Relaxed structures from a DFT study of the etch step (*O)TiF3 + HF(g) + H2O(g) → *OH + H2O(g) + TiF4(g) (HF breaking the last Ti-O back bond, with H2O as the proton's relay; once the site has reacted with 2 HF; Ti in place of the reacting Si atom; the site also has a dative bond to *OH) on α-cristobalite SiO2(101) with 4.9 single silanols per nm²

They can include metastable forms, forms that only their symmetry keeps from distorting, and reference structures, such as a clean host or a free molecule. Many lattices were held, and may come from another functional. Learned potentials proposed many of the starting structures, and made any amorphous part.

A slab (4 F, 20 H, 64 O, 31 Si and 1 Ti atoms), relaxed in r2SCAN+rVV10 with the first 40 atoms held:
120
Lattice="12.8567 0 0 -2.0524 12.6918 0 0 0 25" pbc="T T F"
H 7.08 2.814 6
H 3.353 5.987 6
H -0.375 9.16 6
H 8.755 12.333 6
H 1.73 0.184 6.474
H 10.859 3.357 6.474
H 7.132 6.53 6.474
H 3.405 9.703 6.474
O 5.86 1.102 7.332
O 2.133 4.275 7.332
O 11.262 7.448 7.332
O 7.535 10.621 7.332
Si 6.589 2.542 7.355
Si 2.862 5.715 7.355
Si -0.866 8.888 7.355
Si 8.264 12.061 7.355
Si 2.254 0.295 7.843
O 9.267 0.518 7.774
Si 11.383 3.467 7.843
O 5.539 3.691 7.774
Si 7.656 6.64 7.843
O 1.812 6.864 7.774
Si 3.929 9.813 7.843
O 10.941 10.037 7.774
O 0 2.816 7.898
O 9.129 5.989 7.898
O 5.402 9.162 7.898
O 1.675 12.335 7.898
Si 5.232 0.017 8.345
O 2.383 1.84 8.29
Si 1.505 3.19 8.345
O 11.512 5.013 8.29
Si 10.634 6.363 8.345
O 7.785 8.186 8.29
Si 6.907 9.536 8.345
O 4.058 11.358 8.29
O 7.806 2.577 8.414
O 4.078 5.75 8.414
O 0.351 8.923 8.414
O 9.481 12.096 8.414
Si 9.113 1.722 8.841
Si 5.376 4.894 8.846
Si 1.651 8.063 8.847
Si 10.778 11.24 8.847
O 10.406 2.687 8.863
O 6.684 5.842 8.867
O 2.951 9.021 8.867
O -0.773 12.192 8.864
O 1.528 3.873 9.801
O 10.628 6.988 9.835
O 6.931 10.155 9.829
O 5.253 0.592 9.876
O 8.983 1.121 10.329
O 5.155 4.303 10.33
O 1.438 7.464 10.332
O 10.572 10.671 10.345
O 1.577 11.661 11.149
O 0.136 2.179 11.214
Si 0.868 3.626 11.244
O 5.493 8.455 11.24
Si 4.454 0.372 11.263
Si 9.989 6.83 11.308
Si 6.217 9.91 11.262
O 9.166 5.435 11.385
O 3.452 1.628 11.498
O -0.178 4.804 11.588
O 9.012 8.071 11.618
O 5.091 11.026 11.564
Si 9.49 1.388 11.837
H 5.431 11.9 11.836
Si 5.668 4.472 11.854
Si 1.948 7.651 11.855
Si 11.034 10.88 11.877
O 7.139 3.826 12.022
O 10.955 0.781 12.139
O 3.419 7.039 12.061
O -0.39 10.16 12.132
O 9.587 2.966 12.177
O 2.048 9.236 12.205
O -1.576 12.441 12.235
O 5.79 6.023 12.279
Si 1.155 10.561 12.253
Si 12.508 1.14 12.363
O 2.039 3.668 12.357
Si 8.649 4.268 12.369
O 11.182 6.829 12.397
Si 4.966 7.409 12.365
O 7.373 9.974 12.392
O 5.375 0.281 12.614
O 8.373 0.582 12.684
Si 3.32 2.733 12.69
O 4.645 3.652 12.8
Si -0.385 5.922 12.75
O 0.911 6.891 12.831
Si 8.715 9.167 12.786
O 9.96 10.203 12.861
H 8.329 0.551 13.646
O 1.488 11.253 13.739
O -0.094 1.809 13.825
O 8.647 4.728 13.937
O 5.238 7.994 13.853
H 0.826 1.811 14.137
O 3.019 1.945 14.076
H 4.827 8.837 14.093
H 0.799 11.799 14.144
O -0.729 5.2 14.163
O 8.546 8.472 14.234
H -0.361 4.324 14.325
H 9.468 5.067 14.316
F 4.027 10.544 14.345
Ti 3.424 12.215 14.252
H 7.652 8.179 14.451
F 6.959 0.362 14.885
H 3.478 2.309 14.87
H 7.372 3.744 15.046
H 7.071 2.237 15.332
F 4.464 0.06 15.593
O 6.834 3.139 15.586
H 5.363 3.231 15.759
F 4.392 3.192 15.919

A slab (4 F, 20 H, 64 O, 31 Si and 1 Ti atoms), relaxed in r2SCAN+rVV10 with the first 40 atoms held:
120
Lattice="12.8567 0 0 -2.0524 12.6918 0 0 0 25" pbc="T T F"
H 7.08 2.814 6
H 3.353 5.987 6
H -0.375 9.16 6
H 8.755 12.333 6
H 1.73 0.184 6.474
H 10.859 3.357 6.474
H 7.132 6.53 6.474
H 3.405 9.703 6.474
O 5.86 1.102 7.332
O 2.133 4.275 7.332
O 11.262 7.448 7.332
O 7.535 10.621 7.332
Si 6.589 2.542 7.355
Si 2.862 5.715 7.355
Si -0.866 8.888 7.355
Si 8.264 12.061 7.355
Si 2.254 0.295 7.843
O 9.267 0.518 7.774
Si 11.383 3.467 7.843
O 5.539 3.691 7.774
Si 7.656 6.64 7.843
O 1.812 6.864 7.774
Si 3.929 9.813 7.843
O 10.941 10.037 7.774
O 0 2.816 7.898
O 9.129 5.989 7.898
O 5.402 9.162 7.898
O 1.675 12.335 7.898
Si 5.232 0.017 8.345
O 2.383 1.84 8.29
Si 1.505 3.19 8.345
O 11.512 5.013 8.29
Si 10.634 6.363 8.345
O 7.785 8.186 8.29
Si 6.907 9.536 8.345
O 4.058 11.358 8.29
O 7.806 2.577 8.414
O 4.078 5.75 8.414
O 0.351 8.923 8.414
O 9.481 12.096 8.414
Si 9.113 1.722 8.842
Si 5.376 4.895 8.846
Si 1.651 8.063 8.846
Si 10.779 11.24 8.847
O 10.406 2.687 8.863
O 6.684 5.842 8.867
O 2.95 9.021 8.867
O -0.774 12.193 8.864
O 1.528 3.873 9.802
O 10.627 6.99 9.834
O 6.931 10.155 9.829
O 5.248 0.592 9.876
O 8.985 1.124 10.332
O 5.156 4.305 10.331
O 1.435 7.463 10.33
O 10.575 10.667 10.344
O 0.134 2.178 11.214
Si 0.866 3.625 11.244
O 5.491 8.451 11.235
O 1.575 11.658 11.151
Si 4.448 0.372 11.262
Si 9.988 6.828 11.306
Si 6.213 9.908 11.26
O 9.17 5.43 11.377
O 3.443 1.625 11.498
O -0.182 4.802 11.587
O 9.006 8.065 11.619
O 5.085 11.022 11.559
Si 9.485 1.387 11.843
H 5.423 11.893 11.841
Si 5.666 4.473 11.855
Si 1.946 7.648 11.854
Si 11.033 10.877 11.878
O 7.138 3.829 12.025
O 10.952 0.782 12.142
O 3.416 7.034 12.057
O -0.391 10.16 12.143
O 9.579 2.963 12.193
O 2.047 9.233 12.204
O -1.581 12.439 12.232
O 5.787 6.023 12.284
Si 1.155 10.559 12.256
Si 12.506 1.139 12.363
O 2.037 3.669 12.357
Si 8.648 4.271 12.371
O 11.18 6.829 12.397
Si 4.961 7.41 12.362
O 7.367 9.97 12.392
O 5.371 0.286 12.612
O 8.371 0.571 12.685
Si 3.317 2.733 12.688
Si -0.388 5.92 12.75
O 4.645 3.648 12.797
O 0.91 6.888 12.831
Si 8.71 9.165 12.785
O 9.956 10.201 12.858
H 8.284 0.589 13.645
O 1.496 11.25 13.741
O -0.088 1.803 13.825
O 5.228 8.001 13.849
O 8.647 4.746 13.934
H 0.832 1.801 14.134
O 3.023 1.948 14.077
H 4.831 8.852 14.082
O -0.732 5.201 14.163
O 8.542 8.47 14.234
H 0.794 11.749 14.181
H -0.367 4.324 14.326
H 9.466 5.091 14.311
Ti 3.415 12.246 14.262
F 4.06 10.593 14.353
H 7.649 8.176 14.45
F 6.928 0.441 14.886
H 3.471 2.327 14.871
H 7.349 3.817 15.057
H 7.051 2.312 15.357
F 4.441 0.054 15.607
O 6.808 3.217 15.599
H 5.338 3.29 15.761
F 4.367 3.231 15.92

A slab (4 F, 20 H, 64 O, 31 Si and 1 Ti atoms), relaxed in r2SCAN+rVV10 with the first 40 atoms held:
120
Lattice="12.8567 0 0 -2.0524 12.6918 0 0 0 25" pbc="T T F"
H 7.08 2.814 6
H 3.353 5.987 6
H -0.375 9.16 6
H 8.755 12.333 6
H 1.73 0.184 6.474
H 10.859 3.357 6.474
H 7.132 6.53 6.474
H 3.405 9.703 6.474
O 5.86 1.102 7.332
O 2.133 4.275 7.332
O 11.262 7.448 7.332
O 7.535 10.621 7.332
Si 6.589 2.542 7.355
Si 2.862 5.715 7.355
Si -0.866 8.888 7.355
Si 8.264 12.061 7.355
Si 2.254 0.295 7.843
O 9.267 0.518 7.774
Si 11.383 3.467 7.843
O 5.539 3.691 7.774
Si 7.656 6.64 7.843
O 1.812 6.864 7.774
Si 3.929 9.813 7.843
O 10.941 10.037 7.774
O 0 2.816 7.898
O 9.129 5.989 7.898
O 5.402 9.162 7.898
O 1.675 12.335 7.898
Si 5.232 0.017 8.345
O 2.383 1.84 8.29
Si 1.505 3.19 8.345
O 11.512 5.013 8.29
Si 10.634 6.363 8.345
O 7.785 8.186 8.29
Si 6.907 9.536 8.345
O 4.058 11.358 8.29
O 7.806 2.577 8.414
O 4.078 5.75 8.414
O 0.351 8.923 8.414
O 9.481 12.096 8.414
Si 9.109 1.721 8.849
Si 5.376 4.895 8.843
Si 1.651 8.061 8.844
O 10.408 2.677 8.865
O 6.68 5.847 8.863
O 2.947 9.031 8.866
Si 10.772 11.238 8.852
O -0.773 12.183 8.863
O 1.521 3.858 9.812
O 10.704 7.029 9.81
O 6.926 10.17 9.827
O 5.298 0.525 9.904
O 8.923 1.146 10.346
O 5.157 4.304 10.322
O 1.478 7.428 10.315
O 10.503 10.685 10.346
H 4.996 11.762 10.882
O 1.475 11.729 11.12
O 9.136 5.496 11.225
Si 4.444 0.38 11.288
O 0.193 2.173 11.281
Si 0.906 3.628 11.286
Si 10.03 6.844 11.258
O 5.439 8.565 11.294
Si 6.265 9.958 11.283
O 3.547 1.706 11.491
O 9.065 8.102 11.546
O -0.136 4.811 11.636
O 5.331 11.247 11.627
Si 9.486 1.471 11.838
Si 5.707 4.516 11.828
Si 1.958 7.694 11.837
Si 10.989 10.863 11.876
O 10.937 0.787 12.02
O 7.185 3.88 11.96
O -0.44 10.115 12.037
O 9.651 3.06 12.106
O 3.425 7.097 12.121
O 2.039 9.298 12.074
O 5.831 6.087 12.191
Si 1.084 10.576 12.185
Si 8.697 4.349 12.269
O -1.619 12.414 12.262
Si 12.471 1.124 12.375
O 2.094 3.678 12.377
O 11.158 6.761 12.405
Si 4.981 7.446 12.387
O 7.394 9.95 12.428
O 5.355 0.176 12.622
Si 3.397 2.781 12.718
H 8.028 0.058 12.76
O 4.701 3.734 12.812
Si -0.342 5.948 12.787
O 0.898 6.986 12.815
Si 8.732 9.111 12.771
O 8.434 0.922 12.928
O 9.957 10.161 12.898
O 1.367 11.199 13.696
O 8.871 4.863 13.812
O -0.276 1.74 13.868
O 5.322 7.961 13.888
H 8.75 5.8 14.018
O 3.146 1.988 14.101
O 8.49 8.243 14.123
H 0.709 11.788 14.091
H 0.598 1.934 14.23
H 4.831 8.74 14.193
F 3.808 10.255 14.161
Ti 3.384 11.996 14.237
O -0.436 5.316 14.265
H 11.732 4.669 14.446
H 7.568 8.226 14.418
H 7.829 1.914 14.465
H 3.825 2.138 14.799
H 7.957 3.427 14.839
F 4.942 12.528 14.854
O 7.56 2.588 15.117
H 6.148 2.591 15.419
F 2.396 12.513 15.598
F 5.183 2.567 15.663

A slab (18 H, 63 O and 31 Si atoms), relaxed in r2SCAN+rVV10 with the first 40 atoms held:
112
Lattice="12.8567 0 0 -2.0524 12.6918 0 0 0 25" pbc="T T F"
H 7.08 2.814 6
H 3.353 5.987 6
H -0.375 9.16 6
H 8.755 12.333 6
H 1.73 0.184 6.474
H 10.859 3.357 6.474
H 7.132 6.53 6.474
H 3.405 9.703 6.474
O 5.86 1.102 7.332
O 2.133 4.275 7.332
O 11.262 7.448 7.332
O 7.535 10.621 7.332
Si 6.589 2.542 7.355
Si 2.862 5.715 7.355
Si -0.866 8.888 7.355
Si 8.264 12.061 7.355
Si 2.254 0.295 7.843
O 9.267 0.518 7.774
Si 11.383 3.467 7.843
O 5.539 3.691 7.774
Si 7.656 6.64 7.843
O 1.812 6.864 7.774
Si 3.929 9.813 7.843
O 10.941 10.037 7.774
O 0 2.816 7.898
O 9.129 5.989 7.898
O 5.402 9.162 7.898
O 1.675 12.335 7.898
Si 5.232 0.017 8.345
O 2.383 1.84 8.29
Si 1.505 3.19 8.345
O 11.512 5.013 8.29
Si 10.634 6.363 8.345
O 7.785 8.186 8.29
Si 6.907 9.536 8.345
O 4.058 11.358 8.29
O 7.806 2.577 8.414
O 4.078 5.75 8.414
O 0.351 8.923 8.414
O 9.481 12.096 8.414
Si 9.105 1.72 8.854
O 10.408 2.672 8.865
Si 5.377 4.893 8.852
O 6.678 5.849 8.863
Si 1.649 8.066 8.855
O 2.956 9.018 8.865
Si 10.778 11.239 8.857
O -0.772 12.19 8.864
O 5.272 0.617 9.846
O 1.542 3.851 9.81
O 10.675 7.035 9.806
O 6.945 10.136 9.839
O 5.185 4.313 10.348
O 8.905 1.15 10.362
O 1.444 7.51 10.359
O 10.548 10.708 10.364
H 5.514 12.03 11.027
O 9.011 5.583 11.221
Si 9.954 6.9 11.234
Si 4.552 0.447 11.285
O 0.049 2.255 11.257
Si 0.86 3.658 11.252
Si 6.226 9.972 11.275
O 1.666 11.748 11.291
O 5.385 8.594 11.361
O 5.193 11.219 11.449
O 3.584 1.717 11.529
O -0.144 4.888 11.532
O 9.034 8.19 11.509
Si 9.418 1.542 11.871
Si 5.663 4.536 11.88
Si 1.887 7.731 11.903
Si 11.029 10.936 11.897
O 9.622 3.148 12.013
O 7.144 3.929 12.116
O -0.377 10.268 12.095
O 10.849 0.859 12.156
O 5.765 6.114 12.231
O 3.353 7.098 12.154
Si 8.677 4.422 12.298
O 1.998 9.296 12.291
O -1.686 12.507 12.263
Si 12.409 1.201 12.39
O 2.023 3.67 12.376
O 11.092 6.803 12.377
Si 4.9 7.461 12.418
O 7.363 10.016 12.42
Si 1.157 10.675 12.405
O 5.653 0.463 12.489
H 4.117 12.329 12.526
Si 3.336 2.787 12.729
Si -0.431 5.952 12.724
Si 8.722 9.198 12.741
O 4.625 3.761 12.847
O 8.371 0.961 12.945
H 7.431 1.185 12.86
O 0.83 6.955 12.853
O 9.963 10.221 12.885
O 9.029 4.954 13.801
O -0.094 1.808 13.863
O 5.21 7.965 13.94
O 1.383 11.252 13.899
H 8.743 5.847 14.037
O 3.08 1.988 14.121
H -0.367 2.716 14.058
O -0.687 5.129 14.107
O 8.492 8.317 14.094
H 1.369 12.203 14.058
H 4.602 8.594 14.339
H 2.147 1.926 14.371
H 11.234 5.086 14.355
H 7.584 8.332 14.423

A slab (18 H, 63 O and 31 Si atoms), relaxed in r2SCAN+rVV10 with the first 40 atoms held:
112
Lattice="12.8567 0 0 -2.0524 12.6918 0 0 0 25" pbc="T T F"
H 7.08 2.814 6
H 3.353 5.987 6
H -0.375 9.16 6
H 8.755 12.333 6
H 1.73 0.184 6.474
H 10.859 3.357 6.474
H 7.132 6.53 6.474
H 3.405 9.703 6.474
O 5.86 1.102 7.332
O 2.133 4.275 7.332
O 11.262 7.448 7.332
O 7.535 10.621 7.332
Si 6.589 2.542 7.355
Si 2.862 5.715 7.355
Si -0.866 8.888 7.355
Si 8.264 12.061 7.355
Si 2.254 0.295 7.843
O 9.267 0.518 7.774
Si 11.383 3.467 7.843
O 5.539 3.691 7.774
Si 7.656 6.64 7.843
O 1.812 6.864 7.774
Si 3.929 9.813 7.843
O 10.941 10.037 7.774
O 0 2.816 7.898
O 9.129 5.989 7.898
O 5.402 9.162 7.898
O 1.675 12.335 7.898
Si 5.232 0.017 8.345
O 2.383 1.84 8.29
Si 1.505 3.19 8.345
O 11.512 5.013 8.29
Si 10.634 6.363 8.345
O 7.785 8.186 8.29
Si 6.907 9.536 8.345
O 4.058 11.358 8.29
O 7.806 2.577 8.414
O 4.078 5.75 8.414
O 0.351 8.923 8.414
O 9.481 12.096 8.414
Si 9.107 1.725 8.842
O 10.41 2.677 8.868
Si 5.377 4.893 8.852
O 6.684 5.842 8.866
Si 1.649 8.067 8.853
O 2.957 9.015 8.866
Si 10.779 11.238 8.855
O -0.773 12.191 8.866
O 5.275 0.624 9.843
O 1.541 3.832 9.82
O 10.681 6.995 9.825
O 6.913 10.153 9.836
O 5.17 4.319 10.348
O 1.425 7.505 10.35
O 8.923 1.175 10.354
O 10.553 10.687 10.357
O 0.087 2.163 11.246
O 9.142 5.396 11.236
O 5.603 8.341 11.231
Si 4.553 0.421 11.275
Si 0.876 3.583 11.259
Si 9.999 6.775 11.263
Si 6.25 9.832 11.277
O 1.75 11.68 11.311
O 3.455 1.61 11.465
O -0.159 4.781 11.569
O 9.017 8.011 11.573
O 5.054 10.84 11.672
Si 9.458 1.423 11.851
Si 5.658 4.434 11.886
Si 1.93 7.676 11.879
Si 11.078 10.852 11.882
O 7.151 3.825 12.05
O 3.41 7.045 12.029
O -0.318 10.198 12.029
H 5.288 11.713 12.015
O 10.892 0.753 12.133
O 9.585 2.984 12.253
Si 8.666 4.315 12.345
O 2.037 9.222 12.334
O -1.652 12.414 12.302
Si 12.454 1.113 12.382
O 2.025 3.599 12.396
O 5.758 5.972 12.378
O 11.144 6.73 12.403
Si 4.954 7.372 12.36
O 7.432 9.947 12.385
Si 1.207 10.612 12.407
O 5.576 0.521 12.522
H 6.462 0.905 12.471
Si 3.317 2.66 12.699
Si -0.376 5.879 12.743
Si 8.76 9.099 12.746
O 8.317 0.662 12.757
O 4.642 3.585 12.808
O 0.906 6.856 12.831
O 10.035 10.086 12.859
H 8.515 0.513 13.687
O 8.904 4.92 13.838
O 5.179 8.031 13.838
O -0.103 1.742 13.859
O 1.334 11.2 13.907
H -0.325 2.671 14.012
H 8.629 5.831 14.012
H 4.638 8.799 14.048
H 1.415 12.152 14.042
O 3.075 1.86 14.096
O -0.602 5.082 14.148
O 8.508 8.297 14.146
H 2.144 1.79 14.35
H 7.59 8.318 14.445
H 11.349 5.119 14.48
